Relaxed surfaces of GeCuPS (Pca21)

Miller indices refer to the conventional cell with roughly a = 6.5 Å, b = 7.5 Å, c = 6.2 Å. A slab's termination, or an adsorbate's site, needn't be the most stable one. Unless it was free, the lattice is the bulk crystal's, which may come from another functional.

A (010) slab (8 Cu, 8 Ge, 8 P and 8 S atoms), relaxed in r2SCAN:
32
Lattice="6.182 0 0 0 6.4751 0 0 0 27.2998" pbc="T T F"
S 2.381 0.451 6.997
S 5.472 2.787 6.997
Cu 0.247 0.813 7.515
Cu 3.338 2.424 7.515
Ge 6.055 3.718 8.919
P 2.249 3.758 8.876
Ge 2.964 5.995 8.919
P 5.34 5.955 8.876
P 2.255 0.511 10.935
Ge 6.066 0.493 10.869
Ge 2.975 2.745 10.869
P 5.346 2.726 10.935
Cu 0.05 3.803 12.657
Cu 3.141 5.91 12.657
S 2.341 3.743 12.75
S 5.432 5.97 12.75
S 2.341 0.505 14.55
S 5.432 2.733 14.55
Cu 0.05 0.565 14.642
Cu 3.141 2.672 14.642
P 2.255 3.749 16.365
Ge 6.066 3.731 16.431
Ge 2.975 5.982 16.431
P 5.346 5.964 16.365
P 2.249 0.521 18.424
Ge 6.055 0.48 18.381
P 5.34 2.717 18.424
Ge 2.964 2.757 18.381
Cu 0.247 4.051 19.784
Cu 3.338 5.662 19.784
S 2.381 3.688 20.303
S 5.472 6.024 20.303
